Relaxed crystal structures

Li5Cd2Pb2 (P-3m1), relaxed in r2SCAN:
{"group": "P-3m1", "cell": {"a": 4.789, "c": 8.902}, "sites": [["Li", "1a", 0, 0, 0], ["Li", "2d", "1/3", "2/3", 0.2165], ["Li", "2d", "1/3", "2/3", 0.5613], ["Cd", "2d", "1/3", "2/3", 0.8999], ["Pb", "2c", 0, 0, 0.3254]]}

Li4Pd2PbGe (I-42d), relaxed in r2SCAN:
{"group": "I-42d", "cell": {"a": 6.261, "c": 12.476}, "sites": [["Pb", "4a", 0, 0, 0], ["Ge", "4b", 0, 0, 0.5], ["Pd", "8d", 0.2873, 0.25, 0.125], ["Li", "8d", 0.7203, 0.25, 0.125], ["Li", "8c", 0, 0, 0.2396]]}

Li4Rh2GaPb (I-42d), relaxed in PBE:
{"group": "I-42d", "cell": {"a": 6.152, "c": 12.662}, "sites": [["Pb", "4a", 0, 0, 0], ["Ga", "4b", 0, 0, 0.5], ["Rh", "8d", 0.2834, 0.25, 0.125], ["Li", "8d", 0.7256, 0.25, 0.125], ["Li", "8c", 0, 0, 0.2384]]}

Li4Pt2AlPb (I-42d), relaxed in r2SCAN:
{"group": "I-42d", "cell": {"a": 6.276, "c": 12.322}, "sites": [["Pb", "4a", 0, 0, 0], ["Al", "4b", 0, 0, 0.5], ["Pt", "8d", 0.289, 0.25, 0.125], ["Li", "8d", 0.7267, 0.25, 0.125], ["Li", "8c", 0, 0, 0.243]]}

Li4Rh2PbGe (I-42d), relaxed in PBE:
{"group": "I-42d", "cell": {"a": 6.167, "c": 12.506}, "sites": [["Pb", "4a", 0, 0, 0], ["Ge", "4b", 0, 0, 0.5], ["Rh", "8d", 0.2911, 0.25, 0.125], ["Li", "8d", 0.7244, 0.25, 0.125], ["Li", "8c", 0, 0, 0.2374]]}

Li4Rh2ZnPb (I-42d), relaxed in PBE:
{"group": "I-42d", "cell": {"a": 6.152, "c": 12.689}, "sites": [["Pb", "4a", 0, 0, 0], ["Zn", "4b", 0, 0, 0.5], ["Rh", "8d", 0.2738, 0.25, 0.125], ["Li", "8d", 0.7213, 0.25, 0.125], ["Li", "8c", 0, 0, 0.2399]]}

Li4Ir2GaPb (I-42d), relaxed in PBE:
{"group": "I-42d", "cell": {"a": 6.2, "c": 12.476}, "sites": [["Pb", "4a", 0, 0, 0], ["Ga", "4b", 0, 0, 0.5], ["Ir", "8d", 0.2807, 0.25, 0.125], ["Li", "8d", 0.7215, 0.25, 0.125], ["Li", "8c", 0, 0, 0.2394]]}

Li4Rh2ZnPb (I-42d), relaxed in r2SCAN:
{"group": "I-42d", "cell": {"a": 6.089, "c": 12.587}, "sites": [["Pb", "4a", 0, 0, 0], ["Zn", "4b", 0, 0, 0.5], ["Rh", "8d", 0.275, 0.25, 0.125], ["Li", "8d", 0.7217, 0.25, 0.125], ["Li", "8c", 0, 0, 0.2391]]}

Li4Rh2PbAs (I-42d), no spin, relaxed in r2SCAN:
{"group": "I-42d", "cell": {"a": 6.111, "c": 12.432}, "sites": [["Pb", "4a", 0, 0, 0], ["As", "4b", 0, 0, 0.5], ["Rh", "8d", 0.2944, 0.25, 0.125], ["Li", "8d", 0.7215, 0.25, 0.125], ["Li", "8c", 0, 0, 0.2353]]}

Li4Rh2PbAs (I-42d), relaxed in PBE:
{"group": "I-42d", "cell": {"a": 6.186, "c": 12.419}, "sites": [["Pb", "4a", 0, 0, 0], ["As", "4b", 0, 0, 0.5], ["Rh", "8d", 0.2948, 0.25, 0.125], ["Li", "8d", 0.7209, 0.25, 0.125], ["Li", "8c", 0, 0, 0.2356]]}

Li4Pt2PbSi (I-42d), no spin, relaxed in r2SCAN:
{"group": "I-42d", "cell": {"a": 6.237, "c": 12.066}, "sites": [["Pb", "4a", 0, 0, 0], ["Si", "4b", 0, 0, 0.5], ["Pt", "8d", 0.3031, 0.25, 0.125], ["Li", "8d", 0.7208, 0.25, 0.125], ["Li", "8c", 0, 0, 0.2386]]}

Li4Pt2PbSi (I-42d), relaxed in r2SCAN:
{"group": "I-42d", "cell": {"a": 6.237, "c": 12.066}, "sites": [["Pb", "4a", 0, 0, 0], ["Si", "4b", 0, 0, 0.5], ["Pt", "8d", 0.3031, 0.25, 0.125], ["Li", "8d", 0.7208, 0.25, 0.125], ["Li", "8c", 0, 0, 0.2386]]}
